Relaxed structures from a DFT study of Mn substituting for Ni at the coincidence interface of NiAl(110) with O-terminated α-quartz SiO2(0001)

They can include metastable forms and reference structures, such as a clean host or a free molecule. Learned potentials proposed many of the starting structures, and made any amorphous part.

A slab (Al92MnNi91O96Si40, net moment 5.6 μB), relaxed in r2SCAN with the first 54 atoms held:
320
Lattice="8.5906 0 0 0 20.2483 0 0 0 36.5" pbc="T T F"
Si 1.721 12.199 15.049
O 2.204 10.683 15.067
Si 1.805 7.101 15.336
Si 5.924 9.851 15.316
Si 1.688 17.089 15.341
Si 6.051 14.707 15.378
Si 6.151 19.43 15.353
Si 1.35 2.234 15.541
Si 5.831 4.633 15.468
O 5.475 0.411 16.125
O 1.165 8.38 16.137
O 6.087 8.532 16.229
O 5.422 11.062 16.289
O 6.557 13.489 16.318
O 2.344 15.921 16.283
O 1.01 3.581 16.354
O 2.326 6.003 16.386
O 5.229 15.69 16.383
O 0.728 17.831 16.438
O 6.41 18.176 16.367
O 6.87 3.853 16.504
Al 2.36 9.73 16.47
O 1.416 0.973 16.603
O 4.889 5.296 16.65
O 1.46 12.817 16.575
Al 8.49 4.444 17.481
Al 3.287 5 17.531
Al 5.874 12.322 17.498
Al 5.809 16.915 17.548
Al 3.006 16.685 17.829
Al 0.069 16.781 17.811
Al 0.117 0.612 17.944
Al 2.833 0.674 17.907
Al 5.644 0.659 17.853
Al 0.334 8.46 17.875
Al 0.188 12.48 17.932
Al 2.891 12.56 17.924
Ni 1.487 14.754 17.912
Al 5.774 8.43 17.958
Ni 4.417 14.513 18.017
Ni 7.367 14.653 18.017
Al 5.869 4.613 18.116
Ni 4.17 10.477 18.078
Ni 1.561 18.764 18.133
Ni 7.201 18.951 18.122
Ni 7.101 2.482 18.219
Ni 1.925 3.15 18.195
Ni 1.363 6.28 18.234
Ni 4.206 18.799 18.171
Ni 4.3 2.659 18.31
Ni 7.466 6.517 18.319
Ni 7.521 10.481 18.267
Ni 2.962 8.428 18.371
Ni 1.549 10.507 18.466
O 3.619 18.619 6.502
O 4.517 12.816 6.595
O 8.096 16.003 6.606
O 0.29 10.15 6.72
O 0.012 0.392 6.845
O 4.613 2.853 6.845
O 8.558 5.292 6.849
O 4.348 7.27 6.87
O 5.253 11.876 7.681
O 0.923 4.362 7.765
O 5.014 16.925 7.785
O 0.914 19.724 7.82
O 5.273 1.829 7.907
O 0.965 9.304 7.917
Si 7.527 16.323 8.049
Si 3.85 18.123 8.015
O 5.218 6.63 8.069
Si 4.05 12.869 8.144
Si 8.335 10.338 8.232
O 6.293 17.476 8.169
Si 8.289 0.369 8.431
Si 4.067 2.819 8.366
Si 8.297 5.2 8.44
Si 3.971 7.627 8.402
O 2.628 12.288 8.579
O 6.916 9.771 8.677
O 6.961 14.955 8.742
O 2.581 17.402 8.698
O 2.621 2.279 8.757
O 7.056 4.423 9.071
O 2.669 7.04 9.106
O 4.365 9.041 9.066
O 0.115 11.643 9.105
O 4.423 14.1 9.107
O 8.555 17.045 9.088
O 4.404 19.228 9.069
O 7.016 19.92 9.058
O 0.129 1.601 9.386
O 4.448 3.979 9.424
O 0.093 6.422 9.422
Si 5.735 9.574 9.749
Si 1.529 12.128 9.747
Si 5.807 14.619 9.795
Si 1.384 17.335 9.762
Si 5.695 19.639 9.929
Si 1.565 2.075 9.953
Si 5.846 4.386 10.13
Si 1.427 6.998 10.13
O 5.404 10.953 10.513
O 1.347 13.518 10.525
O 1.288 18.725 10.611
O 5.352 0.793 10.682
O 1.102 8.477 10.688
O 5.471 15.914 10.69
O 1.328 3.461 10.763
O 5.669 5.838 10.815
O 6.234 8.461 10.813
O 2.007 10.986 10.79
O 6.307 13.433 10.78
O 1.712 16.149 10.814
O 2.147 0.959 10.963
O 6 18.516 11.058
O 6.157 3.275 11.268
O 1.823 5.999 11.357
Si 1.654 9.666 11.635
Si 5.829 12.112 11.555
Si 1.588 14.737 11.551
Si 6.063 7.13 11.69
Si 5.787 17.075 11.747
Si 1.777 19.814 11.689
Si 5.725 1.824 11.849
Si 1.516 4.524 11.954
O 3.013 9.156 12.33
O 2.977 14.538 12.372
O 7.461 6.893 12.469
O 7.064 11.632 12.461
O 4.53 12.422 12.475
O 0.284 14.747 12.534
O 3.07 19.316 12.513
O 7.15 16.768 12.578
O 4.381 2.007 12.742
O 0.517 10.004 12.727
O 4.487 17.106 12.73
O 0.58 20.116 12.729
O 6.929 1.28 12.767
O 0.125 4.592 12.815
O 4.872 7.339 12.763
O 2.749 4.113 12.926
Si 3.886 13.626 13.338
Si 3.948 8.472 13.431
Si 8.173 15.882 13.443
Si 8.121 11.024 13.493
Si 3.876 18.369 13.533
Si 8.121 0.66 13.641
Si 8.047 5.869 13.561
Si 3.683 3.058 13.72
O 0.822 16.733 14.042
O 4.851 9.607 14.132
O 5.101 14.361 14.113
O 5.176 19.107 14.118
O 0.358 12.252 14.18
O 0.23 1.899 14.435
O 0.664 6.548 14.374
O 4.874 3.826 14.5
O 2.901 13.115 14.5
O 6.825 5.527 14.576
O 3.068 7.731 14.569
O 7.354 10.218 14.66
O 7.587 19.859 14.744
O 2.796 2.309 14.84
O 7.402 15.331 14.755
O 2.925 17.975 14.787
Ni 7.176 16.689 19.719
Ni 4.481 12.614 19.766
Ni 7.212 12.615 19.825
Ni 4.454 16.677 19.779
Ni 7.222 0.531 19.928
Al 0.118 14.621 19.904
Al 2.965 14.636 19.872
Al 5.852 14.644 19.903
Ni 1.525 16.649 19.851
Ni 1.516 0.434 19.989
Ni 4.361 0.49 19.997
Al 0.158 2.537 19.961
Ni 7.341 4.528 20.02
Ni 4.299 4.553 20.015
Al 5.812 6.527 20.038
Al 2.99 6.611 20.005
Ni 7.272 8.546 19.998
Al 5.837 10.588 19.98
Ni 1.553 12.591 20.017
Al 0.062 18.696 19.992
Al 5.801 18.74 19.997
Al 5.796 2.542 20.129
Ni 1.557 4.576 20.136
Ni 4.519 8.578 20.127
Al 2.921 18.686 20.063
Al 2.914 2.476 20.175
Al 0.157 6.569 20.216
Ni 1.478 8.592 20.244
Al 0.076 10.595 20.236
Al 3.062 10.556 20.166
Ni 1.546 14.631 21.886
Ni 7.244 14.645 21.927
Ni 4.414 14.656 21.898
Al 0.073 16.654 21.906
Al 2.973 16.654 21.912
Al 5.834 16.671 21.913
Al 0.078 0.468 22.006
Al 5.824 0.472 22.023
Ni 7.283 2.493 22.029
Ni 4.408 6.535 22.05
Al 0.08 12.638 22.009
Al 3.019 12.631 21.99
Al 5.821 12.634 21.952
Ni 1.49 18.678 22.026
Ni 4.404 18.679 22.014
Ni 7.244 18.691 22.026
Al 2.944 0.456 22.053
Ni 1.483 2.49 22.083
Ni 4.389 2.498 22.089
Al 0.105 4.524 22.11
Al 2.962 4.528 22.116
Al 5.83 4.518 22.065
Ni 7.233 6.521 22.093
Ni 1.588 6.558 22.133
Al 2.999 8.567 22.128
Al 5.865 8.559 22.103
Ni 1.571 10.606 22.129
Ni 4.457 10.592 22.107
Ni 7.204 10.619 22.106
Al 0.077 8.57 22.154
Al 2.961 14.647 23.946
Ni 1.538 16.671 23.936
Ni 1.562 12.609 24.02
Ni 7.226 12.626 24.036
Al 0.113 14.643 23.953
Al 5.821 14.651 23.958
Ni 4.394 16.68 23.976
Ni 7.245 16.664 23.995
Al 0.092 18.692 24.035
Al 2.956 18.697 24.031
Al 5.817 18.689 24.045
Ni 1.508 0.482 24.055
Ni 4.403 0.475 24.051
Ni 7.251 0.466 24.053
Al 0.089 2.508 24.096
Al 2.947 2.498 24.087
Al 5.84 2.494 24.097
Ni 1.529 4.542 24.144
Ni 4.41 4.504 24.117
Ni 7.257 4.532 24.143
Al 0.102 6.549 24.124
Al 2.996 6.545 24.141
Al 5.821 6.537 24.131
Ni 4.422 8.563 24.127
Al 0.098 10.599 24.092
Al 2.987 10.595 24.099
Al 5.837 10.605 24.121
Ni 4.414 12.62 24.083
Ni 1.538 8.573 24.158
Ni 7.262 8.57 24.151
Ni 4.337 14.672 25.936
Ni 7.299 14.664 25.944
Al 0.103 12.623 25.991
Ni 1.548 14.63 25.996
Al 0.159 16.666 25.959
Al 2.929 16.677 26.006
Ni 7.256 18.669 26.049
Al 5.828 0.447 26.096
Al 0.097 0.473 26.065
Al 2.953 0.467 26.052
Ni 1.533 2.498 26.106
Ni 4.373 2.484 26.102
Ni 7.276 2.503 26.108
Al 2.971 4.523 26.137
Ni 1.568 6.563 26.124
Ni 7.24 6.555 26.133
Al 2.991 8.583 26.132
Al 5.82 8.581 26.138
Ni 1.531 10.587 26.094
Ni 4.406 10.602 26.083
Ni 7.269 10.601 26.101
Al 2.994 12.611 26.105
Al 5.787 16.636 26.056
Ni 1.532 18.708 26.067
Ni 4.379 18.684 26.073
Al 5.817 4.527 26.157
Al 0.111 4.552 26.171
Ni 4.401 6.559 26.191
Al 0.104 8.545 26.183
Al 5.787 12.682 26.176
Ni 1.486 12.633 27.924
Ni 7.351 12.585 27.937
Ni 5.839 14.606 27.907
Ni 7.373 16.638 27.874
Ni 1.556 0.478 27.985
Ni 4.338 0.473 28.038
Ni 7.284 0.49 28.041
Ni 4.285 16.587 27.988
Al 5.816 2.498 28.084
Ni 1.566 4.493 28.062
Ni 7.255 4.51 28.126
Ni 4.362 4.592 28.145
Ni 0.121 6.482 28.102
Ni 1.578 8.634 28.085
Ni 7.236 8.649 28.087
Ni 4.389 8.662 28.069
Al 5.841 10.649 28.15
Al 0.058 14.573 28.076
Al 3.018 14.56 28.079
Ni 1.475 16.64 28.055
Al 0.099 18.745 28.11
Al 0.113 2.492 28.221
Al 2.967 2.508 28.236
Al 5.901 6.639 28.239
Al 0.124 10.645 28.215
Al 2.96 10.675 28.159
Mn 5.818 18.601 28.213
Al 2.969 18.661 28.182
Al 2.882 6.588 28.267
Al 5.897 16.156 29.68
Al 0.104 8.006 29.788
Al 5.804 0.424 29.88
Al 5.825 4.435 29.983
Al 8.55 16.649 29.963

A slab (Al92MnNi91O96Si40, net moment 7 μB), relaxed in r2SCAN with the first 54 atoms held:
320
Lattice="8.5906 0 0 0 20.2483 0 0 0 36.5" pbc="T T F"
Si 1.721 12.199 15.049
O 2.204 10.683 15.067
Si 1.805 7.101 15.336
Si 5.924 9.851 15.316
Si 1.688 17.089 15.341
Si 6.051 14.707 15.378
Si 6.151 19.43 15.353
Si 1.35 2.234 15.541
Si 5.831 4.633 15.468
O 5.475 0.411 16.125
O 1.165 8.38 16.137
O 6.087 8.532 16.229
O 5.422 11.062 16.289
O 6.557 13.489 16.318
O 2.344 15.921 16.283
O 1.01 3.581 16.354
O 2.326 6.003 16.386
O 5.229 15.69 16.383
O 0.728 17.831 16.438
O 6.41 18.176 16.367
O 6.87 3.853 16.504
Al 2.36 9.73 16.47
O 1.416 0.973 16.603
O 4.889 5.296 16.65
O 1.46 12.817 16.575
Al 8.49 4.444 17.481
Al 3.287 5 17.531
Al 5.874 12.322 17.498
Al 5.809 16.915 17.548
Al 3.006 16.685 17.829
Al 0.069 16.781 17.811
Al 0.117 0.612 17.944
Al 2.833 0.674 17.907
Al 5.644 0.659 17.853
Al 0.334 8.46 17.875
Al 0.188 12.48 17.932
Al 2.891 12.56 17.924
Ni 1.487 14.754 17.912
Al 5.774 8.43 17.958
Ni 4.417 14.513 18.017
Ni 7.367 14.653 18.017
Al 5.869 4.613 18.116
Ni 4.17 10.477 18.078
Ni 1.561 18.764 18.133
Ni 7.201 18.951 18.122
Ni 7.101 2.482 18.219
Ni 1.925 3.15 18.195
Ni 1.363 6.28 18.234
Ni 4.206 18.799 18.171
Ni 4.3 2.659 18.31
Ni 7.466 6.517 18.319
Ni 7.521 10.481 18.267
Ni 2.962 8.428 18.371
Ni 1.549 10.507 18.466
O 3.622 18.618 6.503
O 4.516 12.816 6.595
O 8.094 16.004 6.605
O 0.291 10.149 6.72
O 0.009 0.393 6.843
O 4.613 2.854 6.845
O 8.557 5.291 6.85
O 4.349 7.27 6.87
O 5.252 11.876 7.68
O 0.923 4.362 7.766
O 5.014 16.923 7.787
O 0.912 19.724 7.817
O 5.272 1.83 7.907
O 0.965 9.304 7.917
Si 7.527 16.323 8.05
Si 3.85 18.121 8.016
O 5.218 6.63 8.07
Si 4.051 12.868 8.144
Si 8.335 10.337 8.232
O 6.293 17.476 8.169
Si 8.288 0.369 8.429
Si 4.067 2.82 8.366
Si 8.297 5.2 8.44
Si 3.971 7.627 8.402
O 2.629 12.287 8.579
O 6.917 9.77 8.678
O 6.962 14.954 8.742
O 2.581 17.401 8.698
O 2.621 2.279 8.757
O 7.057 4.423 9.072
O 2.669 7.041 9.105
O 4.365 9.041 9.066
O 0.115 11.643 9.106
O 4.423 14.099 9.107
O 8.554 17.044 9.089
O 4.404 19.227 9.071
O 7.016 19.92 9.058
O 0.129 1.601 9.385
O 4.447 3.98 9.424
O 0.093 6.423 9.421
Si 5.735 9.574 9.749
Si 1.529 12.127 9.748
Si 5.807 14.619 9.796
Si 1.383 17.334 9.763
Si 5.695 19.638 9.93
Si 1.565 2.074 9.953
Si 5.846 4.387 10.13
Si 1.427 6.998 10.13
O 5.404 10.954 10.511
O 1.347 13.517 10.525
O 1.288 18.724 10.611
O 5.352 0.793 10.682
O 1.102 8.476 10.689
O 5.47 15.915 10.689
O 1.328 3.46 10.763
O 5.669 5.838 10.815
O 6.234 8.462 10.814
O 2.007 10.986 10.79
O 6.306 13.434 10.781
O 1.713 16.149 10.815
O 2.147 0.958 10.962
O 6.001 18.516 11.058
O 6.156 3.275 11.268
O 1.823 5.998 11.356
Si 1.655 9.666 11.636
Si 5.829 12.112 11.555
Si 1.589 14.736 11.551
Si 6.063 7.13 11.69
Si 5.788 17.075 11.746
Si 1.778 19.813 11.688
Si 5.725 1.824 11.849
Si 1.516 4.524 11.953
O 3.014 9.156 12.33
O 2.978 14.537 12.371
O 7.461 6.893 12.469
O 7.065 11.631 12.46
O 4.531 12.421 12.476
O 0.286 14.746 12.535
O 3.07 19.316 12.513
O 7.15 16.766 12.577
O 4.381 2.006 12.743
O 0.518 10.003 12.728
O 4.487 17.106 12.73
O 0.581 20.117 12.729
O 6.929 1.28 12.767
O 0.125 4.592 12.814
O 4.872 7.338 12.763
O 2.749 4.113 12.926
Si 3.886 13.625 13.338
Si 3.948 8.472 13.431
Si 8.174 15.881 13.443
Si 8.122 11.023 13.493
Si 3.876 18.369 13.533
Si 8.121 0.66 13.641
Si 8.047 5.869 13.561
Si 3.683 3.058 13.72
O 0.822 16.734 14.042
O 4.851 9.607 14.132
O 5.102 14.36 14.113
O 5.176 19.107 14.118
O 0.359 12.251 14.18
O 0.23 1.899 14.435
O 0.664 6.548 14.374
O 4.874 3.826 14.5
O 2.901 13.115 14.5
O 6.825 5.526 14.576
O 3.068 7.731 14.57
O 7.354 10.218 14.66
O 7.587 19.859 14.744
O 2.796 2.309 14.84
O 7.402 15.331 14.755
O 2.925 17.975 14.787
Ni 7.177 16.689 19.718
Ni 4.481 12.615 19.765
Ni 7.213 12.612 19.827
Ni 1.524 16.649 19.848
Ni 4.454 16.679 19.778
Ni 7.221 0.534 19.926
Al 0.119 14.62 19.902
Al 2.965 14.636 19.87
Al 5.852 14.644 19.898
Ni 1.517 0.438 19.989
Ni 4.359 0.492 19.993
Al 0.158 2.539 19.961
Ni 7.34 4.529 20.023
Ni 4.3 4.556 20.017
Al 5.815 6.528 20.044
Al 2.988 6.612 20.01
Ni 7.273 8.548 20.001
Al 5.835 10.586 19.981
Ni 1.553 12.591 20.018
Al 0.062 18.698 19.986
Al 5.802 18.743 19.991
Al 5.795 2.545 20.129
Ni 1.554 4.578 20.137
Ni 4.519 8.577 20.13
Al 2.919 18.689 20.058
Al 2.914 2.48 20.176
Al 0.156 6.572 20.22
Al 0.077 10.593 20.238
Al 3.062 10.554 20.168
Ni 1.48 8.593 20.25
Ni 1.546 14.632 21.886
Ni 7.239 14.64 21.921
Ni 4.418 14.659 21.889
Al 0.066 16.653 21.896
Al 2.977 16.654 21.902
Al 5.835 16.672 21.909
Al 0.077 0.473 22.003
Al 2.947 0.459 22.048
Al 5.823 0.475 22.02
Ni 7.282 2.498 22.029
Al 0.078 12.637 22.009
Al 3.022 12.632 21.989
Al 5.818 12.633 21.951
Ni 1.486 18.678 22.015
Ni 4.405 18.677 21.997
Ni 7.245 18.695 22.012
Ni 1.484 2.495 22.086
Ni 4.389 2.499 22.09
Al 0.105 4.527 22.114
Al 2.962 4.532 22.119
Al 5.83 4.522 22.067
Ni 4.408 6.538 22.054
Ni 7.238 6.526 22.108
Ni 1.581 6.56 22.148
Al 2.998 8.567 22.139
Al 5.863 8.559 22.111
Ni 1.574 10.611 22.131
Ni 4.455 10.591 22.114
Ni 7.201 10.621 22.106
Al 0.078 8.573 22.164
Al 0.103 14.64 23.944
Al 2.973 14.646 23.939
Ni 1.534 16.66 23.903
Ni 1.511 0.49 24.048
Ni 1.566 12.613 24.012
Ni 7.215 12.629 24.033
Al 5.817 14.656 23.956
Ni 4.405 16.685 23.972
Ni 7.234 16.667 23.997
Al 0.093 18.695 24.02
Al 2.947 18.697 24.005
Al 5.821 18.692 24.03
Ni 4.405 0.474 24.051
Ni 7.247 0.474 24.051
Al 0.086 2.509 24.101
Al 2.955 2.5 24.09
Al 5.838 2.49 24.094
Ni 1.529 4.536 24.144
Ni 4.416 4.509 24.119
Ni 7.254 4.527 24.145
Al 5.828 6.54 24.143
Ni 4.419 8.56 24.142
Al 0.096 10.605 24.095
Al 2.988 10.594 24.106
Al 5.833 10.602 24.127
Ni 4.419 12.617 24.086
Al 0.102 6.547 24.154
Al 2.987 6.544 24.151
Ni 1.537 8.574 24.175
Ni 7.261 8.571 24.159
Ni 4.353 14.685 25.947
Ni 7.284 14.67 25.944
Al 0.176 16.657 25.924
Al 2.952 0.472 26.048
Al 0.095 12.629 25.982
Ni 1.547 14.62 25.963
Al 2.911 16.672 25.957
Ni 4.331 18.687 26.006
Ni 7.298 18.657 26.024
Al 5.83 0.404 26.1
Al 0.104 0.479 26.052
Ni 1.544 2.497 26.101
Ni 4.396 2.474 26.112
Ni 7.246 2.485 26.113
Al 2.983 4.519 26.129
Ni 1.54 10.601 26.1
Ni 4.406 10.602 26.102
Ni 7.252 10.616 26.102
Al 3 12.623 26.099
Al 5.786 16.663 26.087
Ni 1.531 18.713 26.053
Al 0.109 4.518 26.177
Al 5.815 4.521 26.159
Ni 7.263 6.544 26.188
Ni 1.541 6.553 26.186
Ni 4.399 6.558 26.174
Al 0.102 8.577 26.19
Al 2.981 8.579 26.152
Al 5.829 8.58 26.156
Al 5.776 12.708 26.191
Ni 7.34 12.636 27.927
Ni 1.49 12.655 27.911
Ni 5.867 14.759 27.95
Ni 4.185 16.594 27.942
Ni 7.458 16.661 27.852
Ni 4.354 0.448 28.017
Ni 1.551 0.457 27.981
Ni 7.302 0.492 28.016
Ni 1.491 16.682 28.029
Ni 5.791 18.533 27.96
Ni 1.62 4.469 28.052
Ni 7.212 4.458 28.123
Ni 1.565 8.617 28.138
Ni 7.26 8.636 28.139
Ni 4.383 8.695 28.081
Al 0.079 14.602 28.052
Al 2.991 14.578 28.071
Al 0.067 18.764 28.1
Al 5.809 2.429 28.165
Al 0.122 2.485 28.218
Al 2.976 2.456 28.238
Ni 4.376 4.529 28.156
Al 5.821 6.65 28.225
Al 0.113 10.691 28.177
Al 2.948 10.695 28.17
Al 5.854 10.665 28.158
Al 3.015 18.678 28.163
Mn 0.113 6.459 28.331
Al 2.967 6.578 28.284
Al 5.863 16.725 29.57
Al 5.858 19.983 29.697
Al 8.587 16.679 29.95
Al 5.841 4.543 29.996
Al 0.119 8.517 29.979

A slab (Al92MnNi91O96Si40, net moment 5.7 μB), relaxed in r2SCAN with the first 54 atoms held:
320
Lattice="8.5906 0 0 0 20.2483 0 0 0 36.5" pbc="T T F"
Si 1.721 12.199 15.049
O 2.204 10.683 15.067
Si 1.805 7.101 15.336
Si 5.924 9.851 15.316
Si 1.688 17.089 15.341
Si 6.051 14.707 15.378
Si 6.151 19.43 15.353
Si 1.35 2.234 15.541
Si 5.831 4.633 15.468
O 5.475 0.411 16.125
O 1.165 8.38 16.137
O 6.087 8.532 16.229
O 5.422 11.062 16.289
O 6.557 13.489 16.318
O 2.344 15.921 16.283
O 1.01 3.581 16.354
O 2.326 6.003 16.386
O 5.229 15.69 16.383
O 0.728 17.831 16.438
O 6.41 18.176 16.367
O 6.87 3.853 16.504
Al 2.36 9.73 16.47
O 1.416 0.973 16.603
O 4.889 5.296 16.65
O 1.46 12.817 16.575
Al 8.49 4.444 17.481
Al 3.287 5 17.531
Al 5.874 12.322 17.498
Al 5.809 16.915 17.548
Al 3.006 16.685 17.829
Al 0.069 16.781 17.811
Al 0.117 0.612 17.944
Al 2.833 0.674 17.907
Al 5.644 0.659 17.853
Al 0.334 8.46 17.875
Al 0.188 12.48 17.932
Al 2.891 12.56 17.924
Ni 1.487 14.754 17.912
Al 5.774 8.43 17.958
Ni 4.417 14.513 18.017
Ni 7.367 14.653 18.017
Al 5.869 4.613 18.116
Ni 4.17 10.477 18.078
Ni 1.561 18.764 18.133
Ni 7.201 18.951 18.122
Ni 7.101 2.482 18.219
Ni 1.925 3.15 18.195
Ni 1.363 6.28 18.234
Ni 4.206 18.799 18.171
Ni 4.3 2.659 18.31
Ni 7.466 6.517 18.319
Ni 7.521 10.481 18.267
Ni 2.962 8.428 18.371
Ni 1.549 10.507 18.466
O 3.619 18.618 6.503
O 4.514 12.817 6.594
O 8.094 16.005 6.605
O 0.291 10.149 6.721
O 0.009 0.394 6.843
O 4.613 2.854 6.845
O 8.558 5.292 6.849
O 4.348 7.269 6.87
O 5.252 11.876 7.677
O 0.923 4.363 7.765
O 5.015 16.924 7.787
O 0.912 19.725 7.816
O 5.273 1.829 7.907
O 0.966 9.304 7.918
Si 7.527 16.323 8.05
Si 3.85 18.122 8.016
O 5.218 6.63 8.069
Si 4.051 12.868 8.143
Si 8.336 10.337 8.232
O 6.293 17.476 8.17
Si 8.288 0.369 8.429
Si 4.067 2.82 8.366
Si 8.297 5.201 8.44
Si 3.971 7.627 8.402
O 2.63 12.285 8.58
O 6.917 9.771 8.678
O 6.962 14.955 8.743
O 2.581 17.401 8.699
O 2.621 2.28 8.757
O 7.057 4.423 9.072
O 2.67 7.04 9.105
O 4.365 9.041 9.065
O 0.116 11.644 9.105
O 4.424 14.099 9.107
O 8.554 17.044 9.09
O 4.404 19.228 9.07
O 7.016 19.92 9.058
O 0.129 1.601 9.385
O 4.448 3.98 9.424
O 0.093 6.424 9.421
Si 5.734 9.574 9.749
Si 1.529 12.128 9.748
Si 5.808 14.618 9.796
Si 1.383 17.335 9.763
Si 5.696 19.638 9.929
Si 1.565 2.075 9.953
Si 5.846 4.386 10.13
Si 1.427 6.999 10.13
O 5.403 10.954 10.512
O 1.347 13.52 10.522
O 1.288 18.726 10.61
O 5.352 0.792 10.683
O 1.102 8.478 10.688
O 5.47 15.913 10.69
O 1.328 3.462 10.762
O 5.669 5.838 10.816
O 6.233 8.461 10.814
O 2.005 10.989 10.793
O 6.307 13.432 10.78
O 1.713 16.151 10.817
O 2.147 0.96 10.963
O 6 18.515 11.057
O 6.157 3.274 11.267
O 1.823 6 11.357
Si 1.655 9.667 11.636
Si 5.83 12.111 11.555
Si 1.589 14.737 11.551
Si 6.063 7.13 11.69
Si 5.788 17.074 11.746
Si 1.777 19.814 11.689
Si 5.725 1.824 11.849
Si 1.515 4.525 11.953
O 3.014 9.156 12.329
O 2.978 14.536 12.371
O 7.461 6.894 12.469
O 7.065 11.63 12.459
O 4.532 12.421 12.477
O 0.285 14.746 12.534
O 3.069 19.316 12.514
O 7.15 16.767 12.577
O 4.38 2.008 12.742
O 0.518 10.001 12.73
O 4.487 17.106 12.729
O 0.579 20.117 12.728
O 6.927 1.281 12.769
O 0.124 4.593 12.814
O 4.872 7.338 12.763
O 2.748 4.114 12.927
Si 3.886 13.626 13.338
Si 3.948 8.472 13.431
Si 8.174 15.881 13.443
Si 8.122 11.023 13.493
Si 3.876 18.369 13.533
Si 8.121 0.661 13.641
Si 8.047 5.869 13.561
Si 3.682 3.059 13.719
O 0.822 16.733 14.042
O 4.851 9.607 14.132
O 5.101 14.361 14.113
O 5.176 19.107 14.118
O 0.359 12.251 14.18
O 0.23 1.899 14.435
O 0.664 6.548 14.374
O 4.874 3.827 14.499
O 2.901 13.115 14.499
O 6.825 5.527 14.576
O 3.068 7.731 14.569
O 7.354 10.219 14.66
O 7.588 19.859 14.744
O 2.796 2.309 14.84
O 7.402 15.331 14.755
O 2.925 17.975 14.787
Ni 7.178 16.692 19.717
Ni 4.483 12.614 19.765
Ni 7.215 12.615 19.823
Ni 1.527 16.652 19.847
Ni 4.457 16.676 19.773
Ni 7.22 0.532 19.934
Al 0.12 14.623 19.902
Al 2.966 14.636 19.869
Al 5.855 14.645 19.899
Ni 1.518 0.436 19.993
Ni 4.359 0.496 20.001
Al 0.155 2.537 19.968
Ni 7.336 4.528 20.025
Ni 4.295 4.555 20.013
Al 5.809 6.528 20.038
Al 2.988 6.613 20.006
Ni 7.272 8.546 19.993
Al 5.838 10.588 19.98
Ni 1.552 12.594 20.019
Al 0.062 18.701 19.986
Al 5.797 18.744 19.991
Al 5.794 2.544 20.134
Ni 1.554 4.577 20.139
Ni 4.518 8.581 20.129
Al 2.927 18.691 20.054
Al 2.909 2.479 20.181
Al 0.154 6.569 20.216
Ni 1.477 8.591 20.243
Al 0.076 10.596 20.237
Al 3.061 10.557 20.166
Al 5.829 12.637 21.947
Ni 1.55 14.637 21.885
Ni 4.42 14.652 21.884
Ni 7.248 14.657 21.925
Al 0.074 16.659 21.895
Al 2.988 16.653 21.902
Al 5.83 16.675 21.908
Al 0.08 0.473 22.012
Al 5.813 0.478 22.038
Ni 7.277 2.488 22.043
Ni 4.404 6.541 22.05
Al 0.081 12.642 22.014
Al 3.02 12.632 21.987
Ni 1.511 18.676 21.997
Ni 4.399 18.683 22.007
Ni 7.231 18.701 22
Al 2.944 0.463 22.068
Ni 1.481 2.492 22.102
Ni 4.38 2.502 22.098
Al 0.098 4.524 22.115
Al 2.957 4.531 22.123
Al 5.825 4.52 22.067
Ni 7.229 6.522 22.093
Ni 1.584 6.56 22.134
Al 2.998 8.571 22.128
Al 5.864 8.562 22.102
Ni 1.569 10.61 22.133
Ni 4.459 10.599 22.103
Ni 7.207 10.623 22.11
Al 0.075 8.573 22.152
Al 2.976 14.646 23.933
Al 5.83 14.657 23.942
Ni 1.56 16.657 23.904
Ni 1.57 12.615 24.028
Ni 7.224 12.632 24.047
Al 0.114 14.643 23.953
Ni 4.407 16.683 23.993
Ni 7.235 16.666 23.981
Al 0.122 18.691 23.953
Al 2.965 18.704 24.024
Al 5.798 18.697 24.037
Ni 1.506 0.5 24.09
Ni 4.393 0.481 24.096
Ni 7.245 0.472 24.067
Al 0.073 2.517 24.118
Al 2.94 2.503 24.109
Al 5.833 2.491 24.102
Ni 1.515 4.547 24.15
Ni 4.41 4.507 24.118
Al 2.99 6.548 24.142
Al 5.813 6.546 24.132
Al 0.098 6.554 24.125
Ni 4.416 8.568 24.129
Ni 7.261 8.576 24.146
Al 0.098 10.608 24.096
Al 2.989 10.6 24.098
Al 5.839 10.607 24.12
Ni 4.425 12.614 24.063
Ni 7.243 4.54 24.153
Ni 1.536 8.581 24.154
Ni 4.378 14.681 25.896
Ni 7.275 14.663 25.948
Al 0.186 16.644 25.911
Ni 7.37 18.648 25.863
Al 0.107 12.638 25.997
Ni 1.585 14.628 25.984
Al 2.946 16.684 26.004
Ni 1.509 18.741 25.996
Al 0.041 0.499 26.115
Al 2.937 0.492 26.134
Ni 1.507 2.505 26.129
Ni 4.389 2.466 26.104
Ni 7.221 2.507 26.126
Al 2.967 4.518 26.127
Ni 1.561 6.571 26.126
Ni 7.236 6.568 26.123
Al 2.985 8.597 26.133
Al 5.82 8.595 26.135
Ni 1.534 10.606 26.098
Ni 4.41 10.614 26.077
Ni 7.264 10.624 26.102
Al 3.017 12.627 26.101
Al 5.777 16.686 26.118
Ni 4.321 18.705 26.091
Al 5.84 0.394 26.166
Al 5.798 4.539 26.168
Al 0.089 4.561 26.194
Ni 4.387 6.569 26.195
Al 0.101 8.561 26.176
Al 5.779 12.706 26.193
Ni 7.454 16.557 27.837
Ni 7.34 12.629 27.936
Ni 1.52 12.654 27.92
Ni 5.777 14.762 27.935
Ni 6.066 18.592 27.873
Ni 1.399 0.5 28.05
Ni 1.502 16.605 28.014
Al 0.062 18.645 27.991
Ni 4.385 0.437 28.132
Al 5.723 2.543 28.148
Ni 1.599 4.526 28.053
Ni 0.103 6.487 28.098
Ni 1.562 8.66 28.083
Ni 4.388 8.685 28.068
Ni 7.247 8.682 28.083
Al 0.107 14.562 28.058
Al 3.105 14.625 28.055
Ni 4.2 16.803 28.095
Al 2.785 18.733 28.108
Al 2.945 2.489 28.227
Al 0.105 2.582 28.227
Ni 7.192 4.526 28.153
Ni 4.329 4.621 28.153
Al 5.901 6.681 28.214
Al 0.121 10.687 28.209
Al 2.967 10.688 28.158
Al 5.841 10.67 28.151
Al 2.874 6.627 28.276
Mn 7.124 0.397 28.639
Al 5.96 16.553 29.661
Al 0.1 8.008 29.785
Al 4.829 18.969 29.75
Al 0.018 16.651 29.937
Al 5.76 4.594 30.01
